Relaxed structures: Fm-3m Al(111) on P212121 GeF2(101)

13 cells of Al(111) on 2 of GeF2(101), with [13-4] along [010]; the film is strained by +3.5% and +0.4% in the plane and −1.3% along its normal. The learned potential PET-MAD placed the film on the substrate, for up to three pairs of terminations. DFT then relaxed up to 6 Å on each side of the interface, with the rest of the substrate held and the rest of the film rigid, and the same atoms of each slab alone.

The interface (Al78F80Ge40), relaxed in r2SCAN+rVV10:
198
Lattice="-10.1806 0 0 -5.0903 -9.093 0 0 0 46.08" pbc="T T F"
Ge -10.174 -5.57 6.738
Ge -5.083 -5.57 6.738
F -10.648 -8.388 6.996
F -5.557 -8.388 6.996
F -9.705 -3.865 7.148
F -4.614 -3.865 7.148
Ge -7.561 -2.558 7.62
Ge -2.471 -2.558 7.62
F -8.797 -1.131 7.644
F -3.707 -1.131 7.644
F -8.774 -6.221 7.839
F -3.684 -6.221 7.839
F -11.32 -5.584 8.333
F -6.229 -5.584 8.333
F -6.245 -1.355 8.55
F -1.154 -1.355 8.55
Ge -10.098 -8.947 8.588
Ge -5.008 -8.947 8.588
F -12.316 -7.845 9.295
F -7.226 -7.845 9.295
F -8.053 -3.076 9.298
F -2.963 -3.076 9.298
Ge -12.696 -6.121 9.617
Ge -7.606 -6.121 9.617
Ge -10.176 -3.329 10.728
Ge -5.086 -3.329 10.728
F -10.652 -6.283 10.964
F -5.562 -6.283 10.964
F -9.749 -1.622 11.203
F -4.659 -1.622 11.203
Ge -7.654 -0.466 11.682
Ge -2.564 -0.466 11.682
F -13.905 -8.076 11.763
F -8.814 -8.076 11.763
F -8.985 -4.003 12.045
F -3.895 -4.003 12.045
F -11.53 -3.215 12.322
F -6.44 -3.215 12.322
F -11.376 -8.247 12.591
F -6.286 -8.247 12.591
Ge -10.22 -6.744 12.689
Ge -5.13 -6.744 12.689
F -12.254 -5.655 13.115
F -7.164 -5.655 13.115
F -8.107 -0.936 13.425
F -3.017 -0.936 13.425
Ge -7.596 -3.927 13.648
Ge -2.506 -3.927 13.648
Ge -10.141 -1.152 14.575
Ge -5.051 -1.152 14.575
F -10.652 -4.143 14.798
F -5.562 -4.143 14.798
F -14.799 -8.517 15.109
F -9.709 -8.517 15.109
Ge -12.765 -7.428 15.534
Ge -7.675 -7.428 15.534
F -8.831 -5.925 15.633
F -3.74 -5.925 15.633
F -8.985 -1.864 15.902
F -3.895 -1.864 15.902
F -6.44 -1.076 16.178
F -1.35 -1.076 16.178
F -11.376 -6.108 16.447
F -6.286 -6.108 16.447
Ge -10.22 -4.605 16.546
Ge -5.13 -4.605 16.546
F -7.164 -3.516 16.971
F -2.073 -3.516 16.971
F -13.198 -7.89 17.282
F -8.107 -7.89 17.282
Ge -7.596 -1.788 17.505
Ge -2.506 -1.788 17.505
Ge -10.141 -8.106 18.432
Ge -5.051 -8.106 18.432
F -10.653 -2.004 18.655
F -5.562 -2.004 18.655
F -9.709 -6.378 18.965
F -4.619 -6.378 18.965
Ge -12.765 -5.289 19.391
Ge -7.675 -5.289 19.391
F -8.831 -3.786 19.49
F -3.74 -3.786 19.49
F -14.076 -8.818 19.759
F -8.985 -8.818 19.759
F -6.419 -8.043 20.018
F -11.488 -8.049 20.115
F -11.407 -3.966 20.344
F -6.276 -3.896 20.346
Ge -10.221 -2.501 20.396
Ge -5.108 -2.447 20.415
F -2.039 -1.382 20.802
F -7.156 -1.357 20.881
F -13.28 -5.764 21.123
F -8.106 -5.738 21.07
Ge -7.586 -8.771 21.327
Ge -12.74 -8.749 21.353
Ge -4.948 -5.87 22.282
F -5.367 -9.024 22.532
Ge -10.334 -5.822 22.842
F -4.519 -4.195 22.823
F -9.382 -4.154 23.182
F -11.055 -9.074 23.278
F -8.741 -6.816 23.442
F -3.92 -6.68 23.523
F -8.461 -1.651 23.547
F -3.431 -1.479 23.46
Ge -7.574 -3.271 23.579
Ge -2.515 -2.901 24.081
F -11.062 -1.825 24.198
Ge -10.02 -0.171 24.273
F -10.828 -5.796 24.559
F -6.611 -5.745 24.563
F -6.944 -8.347 24.667
F -5.689 -2.2 24.723
Ge -5.246 -0.443 24.866
Ge -7.893 -6.847 25.188
F -8.135 -3.466 25.528
F -2.812 -2.097 25.905
F -7.165 -0.419 25.863
Ge -13.234 -6.357 26.206
Al -8.092 -3.469 27.341
Al -7.315 -0.686 27.617
Al -2.608 -2.022 27.703
Al -8.833 -6.217 27.921
Al -9.627 -9.032 27.998
Al -6.925 -8.378 28.02
Al -14.462 -7.719 27.979
Al -11.48 -6.96 27.959
Al -6.162 -5.507 27.968
Al -3.451 -4.654 28.015
Al -10.763 -4.098 27.975
Al -5.415 -2.733 27.987
Al -10.017 -1.39 27.953
Al -11.256 -8.582 30.217
Al -13.177 -6.456 30.245
Al -10.436 -5.762 30.24
Al -7.713 -5.033 30.239
Al -2.211 -3.64 30.24
Al -9.608 -2.955 30.216
Al -6.936 -2.256 30.215
Al -4.165 -1.564 30.241
Al -1.43 -0.897 30.238
Al -8.85 -0.174 30.215
Al -8.474 -7.852 30.275
Al -5.731 -7.156 30.264
Al -4.985 -4.371 30.261
Al -5.357 -8.77 32.503
Al -12.797 -8.07 32.503
Al -10.056 -7.371 32.503
Al -7.315 -6.671 32.503
Al -4.574 -5.972 32.503
Al -12.014 -5.272 32.503
Al -9.273 -4.573 32.503
Al -6.532 -3.873 32.503
Al -3.791 -3.174 32.503
Al -11.231 -2.474 32.503
Al -8.49 -1.775 32.503
Al -5.749 -1.075 32.503
Al -3.008 -0.376 32.503
Al -9.665 -9.003 34.77
Al -6.924 -8.303 34.77
Al -14.363 -7.604 34.77
Al -11.622 -6.904 34.77
Al -8.882 -6.205 34.77
Al -6.141 -5.505 34.77
Al -3.4 -4.806 34.77
Al -10.839 -4.107 34.77
Al -8.098 -3.407 34.77
Al -5.357 -2.708 34.77
Al -2.616 -2.008 34.77
Al -10.056 -1.309 34.77
Al -7.315 -0.609 34.77
Al -11.242 -8.523 37.031
Al -8.501 -7.824 37.031
Al -5.76 -7.124 37.031
Al -13.2 -6.425 37.031
Al -10.459 -5.726 37.031
Al -7.718 -5.026 37.031
Al -4.977 -4.327 37.031
Al -2.236 -3.627 37.031
Al -9.676 -2.928 37.031
Al -6.935 -2.228 37.031
Al -4.194 -1.529 37.031
Al -1.453 -0.829 37.031
Al -8.893 -0.13 37.031
Al -5.378 -8.744 39.323
Al -12.818 -8.044 39.323
Al -10.076 -7.345 39.323
Al -7.336 -6.645 39.323
Al -4.595 -5.946 39.323
Al -12.034 -5.247 39.323
Al -9.293 -4.547 39.323
Al -6.553 -3.848 39.323
Al -3.812 -3.148 39.323
Al -11.251 -2.449 39.323
Al -8.51 -1.749 39.323
Al -5.769 -1.05 39.323
Al -3.028 -0.35 39.323

The strained slab of Fm-3m Al(111) alone (Al78), relaxed in r2SCAN+rVV10:
78
Lattice="-10.1806 0 0 -5.0903 -9.093 0 0 0 25.6" pbc="T T F"
Al -9.672 -9.063 7.114
Al -6.931 -8.364 7.114
Al -14.37 -7.665 7.114
Al -11.63 -6.965 7.114
Al -8.889 -6.266 7.114
Al -6.148 -5.566 7.114
Al -3.407 -4.867 7.114
Al -10.846 -4.167 7.114
Al -8.105 -3.468 7.114
Al -5.365 -2.768 7.114
Al -2.623 -2.069 7.114
Al -10.063 -1.369 7.114
Al -7.322 -0.67 7.114
Al -11.243 -8.582 9.406
Al -8.502 -7.883 9.406
Al -5.761 -7.183 9.406
Al -13.2 -6.484 9.406
Al -10.46 -5.784 9.406
Al -7.719 -5.085 9.406
Al -4.978 -4.385 9.406
Al -2.237 -3.686 9.406
Al -9.676 -2.986 9.406
Al -6.935 -2.287 9.406
Al -4.194 -1.587 9.406
Al -1.454 -0.888 9.406
Al -8.893 -0.189 9.406
Al -5.386 -8.796 11.666
Al -12.825 -8.097 11.666
Al -10.085 -7.397 11.666
Al -7.344 -6.698 11.666
Al -4.603 -5.998 11.666
Al -12.042 -5.299 11.666
Al -9.301 -4.599 11.666
Al -6.56 -3.9 11.666
Al -3.82 -3.2 11.666
Al -11.259 -2.501 11.666
Al -8.518 -1.802 11.666
Al -5.777 -1.102 11.666
Al -3.036 -0.403 11.666
Al -9.693 -9.029 13.933
Al -6.952 -8.33 13.933
Al -14.392 -7.63 13.933
Al -11.651 -6.931 13.933
Al -8.91 -6.231 13.933
Al -6.169 -5.532 13.933
Al -3.428 -4.832 13.933
Al -10.868 -4.133 13.933
Al -8.127 -3.434 13.933
Al -5.386 -2.734 13.933
Al -2.645 -2.035 13.933
Al -10.085 -1.335 13.933
Al -7.344 -0.636 13.933
Al -11.271 -8.55 16.194
Al -8.53 -7.85 16.194
Al -5.789 -7.151 16.194
Al -13.228 -6.451 16.194
Al -10.487 -5.752 16.194
Al -7.747 -5.053 16.194
Al -5.006 -4.353 16.194
Al -2.265 -3.654 16.194
Al -9.704 -2.954 16.194
Al -6.963 -2.255 16.194
Al -4.222 -1.555 16.194
Al -1.482 -0.856 16.194
Al -8.921 -0.156 16.194
Al -5.406 -8.77 18.486
Al -12.846 -8.071 18.486
Al -10.105 -7.371 18.486
Al -7.364 -6.672 18.486
Al -4.623 -5.972 18.486
Al -12.063 -5.273 18.486
Al -9.322 -4.574 18.486
Al -6.581 -3.874 18.486
Al -3.84 -3.175 18.486
Al -11.28 -2.475 18.486
Al -8.539 -1.776 18.486
Al -5.798 -1.076 18.486
Al -3.057 -0.377 18.486
